Relaxed crystal structures

BaY3Si2 (Imm2), relaxed in r2SCAN:
{"group": "Imm2", "cell": {"a": 4.291, "b": 50.317, "c": 7.482}, "sites": [["Ba", "4d", 0, 0.1202, 0], ["Ba", "4d", 0, 0.372, 0.0095], ["Y", "2a", 0, 0, 0.6939], ["Y", "2b", 0, 0.5, 0.6312], ["Y", "4d", 0, 0.0567, 0.3477], ["Y", "4d", 0, 0.1911, 0.6788], ["Y", "4d", 0, 0.2498, 0.3405], ["Y", "4d", 0, 0.3092, 0.6709], ["Y", "4d", 0, 0.4411, 0.3011], ["Si", "4d", 0, 0.037, 0.9963], ["Si", "4d", 0, 0.2177, 0.0082], ["Si", "4d", 0, 0.2834, 0.0066], ["Si", "4d", 0, 0.4752, 0.9886]]}

BaY3Si2 (P21/m), relaxed in r2SCAN:
{"group": "P2_1/m", "cell": {"a": 8.26, "b": 4.507, "c": 9.132, "beta": 89.07}, "sites": [["Ba", "2e", 0.0268, 0.25, 0.6673], ["Y", "2e", 0.5258, 0.25, 0.8373], ["Y", "2e", 0.149, 0.25, 0.0624], ["Y", "2e", 0.6386, 0.25, 0.4371], ["Si", "2e", 0.7426, 0.25, 0.1152], ["Si", "2e", 0.3009, 0.25, 0.3521]]}

BaY3Si2 (C2/m), relaxed in r2SCAN:
{"group": "C2/m", "cell": {"a": 8.452, "b": 14.651, "c": 18.975, "beta": 98.7}, "sites": [["Y", "4g", 0, 0.332, 0], ["Y", "4i", 0.2739, 0, 0.0822], ["Y", "8j", 0.906, 0.1229, 0.0841], ["Si", "4i", 0.6351, 0, 0.0846], ["Si", "8j", 0.7267, 0.3028, 0.0862], ["Y", "8j", 0.0599, 0.3353, 0.175], ["Y", "4i", 0.8357, 0, 0.2477], ["Y", "8j", 0.2081, 0.1247, 0.2449], ["Si", "4i", 0.479, 0, 0.2558], ["Si", "8j", 0.3903, 0.304, 0.2516], ["Ba", "8j", 0.1293, 0.3291, 0.3802], ["Ba", "4i", 0.1653, 0, 0.4201]]}

BaY3Si2 (P-1), relaxed in r2SCAN:
{"group": "P-1", "cell": {"a": 8.486, "b": 8.488, "c": 36.62, "alpha": 86.19, "beta": 83.74, "gamma": 60.02}, "sites": [["Ba", "2i", 0.0028, 0.129, 0.3818], ["Ba", "2i", 0.167, 0.1664, 0], ["Ba", "2i", 0.2328, 0.5134, 0.521], ["Ba", "2i", 0.2643, 0.9898, 0.4985], ["Ba", "2i", 0.3097, 0.4793, 0.4078], ["Ba", "2i", 0.3389, 0.1788, 0.6189], ["Y", "2i", 0.0445, 0.1496, 0.2777], ["Y", "2i", 0.0849, 0.153, 0.188], ["Y", "2i", 0.1166, 0.7243, 0.3138], ["Y", "2i", 0.123, 0.1602, 0.0993], ["Y", "2i", 0.1538, 0.4842, 0.2302], ["Y", "2i", 0.191, 0.7363, 0.1439], ["Y", "2i", 0.2098, 0.1737, 0.9007], ["Y", "2i", 0.2258, 0.496, 0.0586], ["Y", "2i", 0.2491, 0.1789, 0.812], ["Y", "2i", 0.2771, 0.7525, 0.9413], ["Y", "2i", 0.2868, 0.1881, 0.7224], ["Y", "2i", 0.3168, 0.5099, 0.8559], ["Y", "2i", 0.3548, 0.7617, 0.7693], ["Y", "2i", 0.3625, 0.2321, 0.3137], ["Y", "2i", 0.3898, 0.5218, 0.6853], ["Y", "2i", 0.3993, 0.73, 0.2307], ["Y", "2i", 0.4372, 0.244, 0.1439], ["Y", "2i", 0.4743, 0.7445, 0.0588], ["Si", "2i", 0.005, 0.8778, 0.232], ["Si", "2i", 0.0318, 0.5221, 0.6811], ["Si", "2i", 0.0443, 0.4901, 0.1439], ["Si", "2i", 0.0832, 0.8863, 0.0603], ["Si", "2i", 0.1359, 0.5041, 0.9398], ["Si", "2i", 0.1698, 0.9027, 0.8563], ["Si", "2i", 0.2078, 0.5159, 0.7682], ["Si", "2i", 0.2463, 0.914, 0.683], ["Si", "2i", 0.3613, 0.8704, 0.3174], ["Si", "2i", 0.3987, 0.0905, 0.232], ["Si", "2i", 0.4374, 0.8829, 0.1437], ["Si", "2i", 0.4736, 0.1055, 0.0603]]}

BaY3Si2 (Pbcm), relaxed in r2SCAN:
{"group": "Pbcm", "cell": {"a": 26.08, "b": 8.422, "c": 6.603}, "sites": [["Ba", "4d", 0.0504, 0.0857, 0.25], ["Ba", "4d", 0.1282, 0.6183, 0.25], ["Y", "4c", 0.1838, 0.25, 0], ["Y", "4c", 0.5467, 0.25, 0], ["Y", "4c", 0.7387, 0.25, 0], ["Y", "4d", 0.294, 0.1257, 0.25], ["Y", "4d", 0.3601, 0.496, 0.25], ["Y", "4d", 0.4283, 0.1282, 0.25], ["Si", "4d", 0.1889, 0.956, 0.25], ["Si", "4d", 0.2518, 0.4487, 0.25], ["Si", "4d", 0.3597, 0.8528, 0.25], ["Si", "4d", 0.4709, 0.4477, 0.25]]}
